Relaxed surfaces of TiAl2Ge (Cmcm)

Miller indices refer to the conventional cell with roughly a = 3.8 Å, b = 17.7 Å, c = 3.8 Å. A slab's termination, or an adsorbate's site, needn't be the most stable one. Unless it was free, the lattice is the bulk crystal's, which may come from another functional.

A (010) slab (8 Al, 4 Ge and 4 Ti atoms), relaxed in r2SCAN:
16
Lattice="3.7609 0 0 0 3.8046 0 0 0 30.2584" pbc="T T F"
Ge 1.88 0.951 7.292
Ti 0 2.853 7.515
Al 0 0.951 9.535
Al 1.88 2.853 9.627
Al 1.88 0.951 11.673
Al 0 2.853 11.765
Ge 1.88 2.853 13.767
Ti 0 0.951 13.945
Ti 1.88 2.853 16.313
Ge 0 0.951 16.492
Al 1.88 0.951 18.493
Al 0 2.853 18.585
Al 0 0.951 20.631
Al 1.88 2.853 20.723
Ti 1.88 0.951 22.743
Ge 0 2.853 22.966

A (131) slab (20 Al, 10 Ge and 10 Ti atoms), relaxed in r2SCAN:
40
Lattice="5.3497 0 0 -1.3838 9.8313 0 0 0 25.5825" pbc="T T F"
Ge 1.969 5.334 7.318
Al 0.645 3.025 7.676
Al 3.311 3.073 7.659
Ti -0.708 5.503 7.765
Al 2.039 0.562 7.986
Al 4.639 0.53 8.101
Ge -0.672 7.973 8.308
Ti 1.985 7.695 8.535
Ge 4.61 4.218 9.922
Ti 1.924 4.409 9.962
Al 0.625 1.825 10.169
Al 3.303 1.88 10.164
Al 0.627 9.219 10.505
Al 3.329 9.162 10.517
Ti -0.68 6.626 10.834
Ge 1.992 6.762 10.944
Ge 1.965 3.106 12.252
Ti 4.644 3.266 12.348
Al 0.669 0.715 12.63
Al 3.334 0.654 12.579
Al 0.653 8.025 12.953
Al 3.337 8.086 13.003
Ti 2.028 5.474 13.234
Ge -0.643 5.634 13.331
Ge 4.68 1.978 14.639
Ti 2.002 2.114 14.748
Al -0.689 9.352 15.078
Al 1.959 9.41 15.066
Al 0.697 6.915 15.413
Al 3.368 6.86 15.419
Ti -0.602 4.331 15.62
Ge 2.061 4.522 15.66
Ti 4.687 1.045 17.048
Ge 1.994 0.767 17.275
Al 2.033 8.21 17.481
Al -0.717 8.178 17.597
Ti 2.03 3.237 17.818
Al 0.677 5.715 17.907
Al 3.361 5.667 17.924
Ge 4.702 3.406 18.265

A (101) slab (32 Al, 16 Ge and 16 Ti atoms), relaxed in r2SCAN:
64
Lattice="5.3497 0 0 0 17.9508 0 0 0 24.0613" pbc="T T F"
Al 0.596 1.131 7.294
Al 3.288 1.209 7.272
Al 0.613 7.767 7.272
Al 3.271 7.844 7.294
Ge 3.302 12.016 7.268
Ge 0.627 14.91 7.268
Ti 0.614 12.403 7.641
Ti 3.289 14.524 7.641
Al 4.63 10.012 8.435
Al 1.96 10.096 8.406
Al 4.635 16.83 8.406
Al 1.955 16.914 8.435
Ge 1.937 3.157 8.595
Ge 4.612 5.819 8.595
Ti 4.601 3.264 8.904
Ti 1.926 5.712 8.904
Al 3.308 1.035 10.029
Al 0.659 1.083 9.997
Al 0.633 7.94 10.029
Al 3.334 7.893 9.997
Ge 0.66 12.059 10.116
Ti 3.332 12.277 10.062
Ti 0.657 14.649 10.062
Ge 3.334 14.867 10.116
Al 2.013 9.965 11.293
Al 4.675 10.038 11.276
Al 2 16.888 11.276
Al 4.688 16.961 11.293
Ge 4.7 3.126 11.424
Ti 2.025 3.263 11.383
Ti 4.7 5.712 11.383
Ge 2.025 5.85 11.424
Ge 3.387 12.101 12.637
Ge 0.712 14.825 12.637
Ti 0.712 12.238 12.678
Ti 3.386 14.688 12.678
Al 0.724 0.99 12.769
Al 3.411 1.063 12.785
Al 0.736 7.913 12.785
Al 3.399 7.986 12.769
Ge 2.077 3.084 13.946
Ge 4.752 5.892 13.946
Ti 4.754 3.302 14
Ti 2.08 5.673 14
Al 4.778 10.011 14.033
Al 2.104 16.916 14.033
Al 2.078 10.058 14.064
Al 4.753 16.868 14.064
Ti 3.486 12.239 15.157
Ti 0.811 14.687 15.157
Ge 0.799 12.132 15.467
Ge 3.474 14.794 15.467
Al 3.456 1.037 15.627
Al 0.782 7.939 15.627
Al 0.777 1.121 15.655
Al 3.452 7.855 15.655
Ti 2.123 3.427 16.42
Ti 4.798 5.548 16.42
Ge 4.784 3.041 16.793
Ge 2.109 5.934 16.793
Al 2.141 10.106 16.767
Al 4.799 10.184 16.789
Al 2.124 16.742 16.789
Al 4.816 16.82 16.767

A (111) slab (16 Al, 8 Ge and 8 Ti atoms), relaxed in r2SCAN:
32
Lattice="5.3497 0 0 1.322 9.0745 0 0 0 24.284" pbc="T T F"
Al 3.276 8.127 7.289
Al 5.971 8.063 7.255
Ge 1.968 3.216 7.882
Ti 4.625 3.476 8.303
Ge 4.629 5.969 8.296
Ti 1.949 5.739 8.585
Al 3.299 1.028 8.726
Al 0.631 1.112 8.688
Al 3.333 7.745 9.969
Al 5.989 7.792 10.005
Ge 4.684 2.787 10.698
Ti 2.011 2.977 10.667
Ti 4.701 5.37 11.016
Ge 2.03 5.515 11.106
Al 3.35 0.585 11.533
Al 0.68 0.511 11.56
Al 3.41 7.381 12.724
Al 6.089 7.307 12.751
Ge 2.059 2.377 13.178
Ti 4.738 2.522 13.268
Ti 2.079 4.915 13.617
Ge 4.755 5.105 13.586
Al 0.757 0.147 14.315
Al 3.45 0.1 14.279
Al 3.459 6.78 15.596
Al 6.14 6.864 15.558
Ti 2.141 2.153 15.699
Ge 4.81 1.923 15.988
Ti 4.814 4.416 15.981
Ge 2.122 4.676 16.402
Al 2.135 8.84 16.995
Al 4.79 8.904 17.029
